Relaxed surfaces of YTaBeO5 (C2/c)

Miller indices refer to the conventional cell with roughly a = 6.5 Å, b = 8.6 Å, c = 7.2 Å, beta = 114.5°. A slab's termination, or an adsorbate's site, needn't be the most stable one. Unless it was free, the lattice is the bulk crystal's, which may come from another functional.

A (10-2) slab (12 Be, 60 O, 12 Ta and 12 Y atoms), relaxed in r2SCAN with the first 36 atoms held:
96
Lattice="8.6343 0 0 0 12.0077 0 0 0 25.1596" pbc="T T F"
O 4.848 1.83 10.476
O 3.786 7.834 10.476
O 8.103 0.847 11.167
O 6.849 3.434 11.226
O 0.531 6.851 11.167
O 1.785 9.437 11.226
Ta 0 2.677 11.701
Be 1.583 5.679 11.701
O 5.071 5.679 11.701
Y 7.302 5.679 11.701
Ta 0 8.681 11.701
Y 1.332 11.683 11.701
O 3.563 11.683 11.701
Be 7.051 11.683 11.701
O 1.785 1.92 12.176
O 0.531 4.507 12.235
O 6.849 7.924 12.176
O 8.103 10.511 12.235
O 3.786 3.524 12.925
O 4.848 9.527 12.925
O 6.103 0.107 12.984
O 2.532 6.11 12.984
Be 2.734 2.352 13.459
Y 5.649 2.352 13.459
O 7.88 2.352 13.459
Ta 4.317 5.354 13.459
O 0.754 8.356 13.459
Y 2.985 8.356 13.459
Be 5.9 8.356 13.459
Ta 4.317 11.358 13.459
O 6.103 4.597 13.934
O 2.532 10.601 13.934
O 3.786 1.18 13.993
O 4.848 7.184 13.993
O 0.531 0.197 14.683
O 8.103 6.2 14.683
O 0.858 4.434 7.246
O 7.777 10.438 7.246
O 0.447 1.508 7.94
O 8.188 7.512 7.94
O 5.126 0.261 8.097
O 3.508 6.265 8.097
Ta 8.536 3.364 8.384
Ta 0.098 9.368 8.384
Y 7.25 0.263 8.492
Y 1.384 6.267 8.492
O 6.791 2.605 8.634
O 1.843 8.609 8.634
Be 1.341 0.511 8.728
Be 7.293 6.515 8.728
O 7.966 5.189 9.219
O 0.668 11.193 9.219
O 2.572 0.935 9.52
O 4.808 4.183 9.548
O 6.063 6.938 9.52
O 3.826 10.187 9.548
Ta 4.323 0.033 9.716
Ta 4.311 6.037 9.716
Be 5.862 3.022 9.911
Be 2.772 9.025 9.911
O 0.902 3.125 9.965
O 7.733 9.129 9.965
O 2.5 5.308 10.411
O 6.134 11.312 10.411
Y 3.1 3.056 10.533
Y 5.534 9.06 10.533
Y 1.217 4.974 14.626
Y 7.418 10.978 14.626
O 1.817 2.722 14.748
O 6.817 8.726 14.748
O 3.416 4.905 15.195
Be 7.089 5.009 15.249
O 5.219 10.909 15.195
Be 1.545 11.013 15.249
Ta 0.006 1.993 15.444
Ta 8.629 7.997 15.444
O 6.889 1.092 15.64
O 8.143 3.847 15.612
O 1.745 7.096 15.64
O 0.491 9.851 15.612
O 4.985 2.841 15.941
O 3.649 8.845 15.941
Be 5.659 1.515 16.431
Be 2.976 7.519 16.431
O 6.16 5.426 16.526
O 2.474 11.429 16.526
Y 2.933 1.764 16.668
Y 5.701 7.768 16.668
Ta 4.415 4.666 16.776
Ta 4.219 10.67 16.776
O 0.809 1.765 17.062
O 7.826 7.769 17.062
O 4.764 0.519 17.219
O 3.87 6.523 17.219
O 3.459 3.597 17.913
O 5.175 9.601 17.913

A (110) slab (6 Be, 30 O, 6 Ta and 6 Y atoms), relaxed in r2SCAN with the first 16 atoms held:
48
Lattice="5.3754 0 0 -1.6531 6.9589 0 0 0 28.7776" pbc="T T F"
O 0.422 2.697 12.523
Y 3.892 1.486 12.704
Be 2.864 4.917 12.846
O 1.468 5.802 12.838
O -1.257 5.974 13.123
O 2.737 3.67 13.924
O 2.101 1.06 13.963
Ta 1.082 2.656 14.389
Ta 0.255 6.135 14.389
O 0.063 4.252 14.815
O 4.802 1.641 14.854
O 1.768 6.297 15.655
Be 4.675 0.394 15.932
O -0.957 6.469 15.94
Y 3.646 3.826 16.074
O 1.741 2.615 16.254
O 1.819 4.146 7.733
O 4.666 0.545 8.03
Y 0.347 2.622 8.121
O 1.75 0.88 8.399
Be -1.06 6.808 8.472
O 3.706 2.75 9.008
O -1.099 5.428 9.144
Ta 2.66 4.358 9.398
Ta 3.389 0.834 9.513
O 1.556 5.916 9.907
O 0.995 3.303 10.082
O 4.952 1.073 10.731
O 2.298 1.252 11.104
Be 0.885 2.021 11.106
Y -0.061 5.061 11.286
O 3.259 4.227 11.371
O 4.279 1.085 17.406
Y 2.224 0.25 17.491
Be 1.279 3.291 17.672
O -0.135 4.059 17.674
O 2.587 4.238 18.047
O 1.168 2.008 18.696
O -1.046 6.355 18.871
Ta 4.149 4.477 19.264
Ta 4.879 0.954 19.379
O 1.609 6.843 19.634
O 3.833 2.562 19.769
Be 1.57 5.463 20.305
O 0.413 4.431 20.379
Y 1.816 2.69 20.657
O 2.872 4.767 20.747
O 0.344 1.166 21.045

A (11-2) slab (8 Be, 40 O, 8 Ta and 8 Y atoms), relaxed in r2SCAN with the first 28 atoms held:
64
Lattice="5.3754 0 0 0.6041 10.413 0 0 0 27.7586" pbc="T T F"
O 4.238 5.466 11.556
Be 4.675 3.864 11.654
Y 2.087 9.186 11.748
O 3.121 0.422 12.017
O 0.396 0.749 11.957
Ta 1.908 1.991 12.251
Ta 4.898 7.198 12.251
O 3.421 3.233 12.545
O 0.696 3.56 12.484
Be 4.517 0.118 12.848
Y 2.333 5.209 12.753
O 5.558 8.929 12.946
O 3.243 7.276 13.364
O 0.542 6.237 13.595
O 1.716 1.727 14.164
O 4.39 0.689 14.394
O 2.679 9.448 14.813
Be 3.115 7.846 14.911
Y 5.3 2.755 15.005
O 4.212 4.731 15.213
O 1.562 4.404 15.274
Ta 2.735 0.767 15.508
Ta 0.349 5.973 15.508
O 4.512 7.542 15.741
O 1.861 7.215 15.802
Y 0.774 9.191 16.01
Be 2.958 4.1 16.105
O 3.394 2.498 16.203
O 5.388 4.262 7.631
O 2.777 3.059 8.067
O 0.371 1.465 8.408
O 2.545 7.062 8.6
O 5.192 9.703 8.616
Be 1.227 10.389 8.654
Ta 1.025 3.294 8.803
Y 3.768 5.005 8.894
O 5.177 6.882 8.895
Ta 3.919 8.299 9.01
Y 3.671 1.415 9.338
O 2.538 9.82 9.262
Be 1.261 6.509 9.545
O 1.662 4.952 9.769
O 4.729 3.321 10.112
O 1.979 2.286 10.383
O 3.913 8.228 10.863
O 1.161 7.178 11.107
O 1.096 0.786 16.652
O 4.323 10.149 16.896
O 5.653 5.678 17.376
O 2.903 4.644 17.647
O 0.595 3.012 17.989
Be 0.996 1.455 18.214
Y 3.961 6.549 18.42
O 5.699 8.557 18.496
Ta 4.318 10.078 18.749
O 2.455 1.082 18.864
Y 3.865 2.959 18.864
Ta 1.233 4.67 18.955
Be 1.635 7.988 19.105
O 3.045 8.674 19.142
O 5.088 0.902 19.159
O 1.886 6.499 19.351
O 4.856 4.905 19.691
O 2.244 3.702 20.127
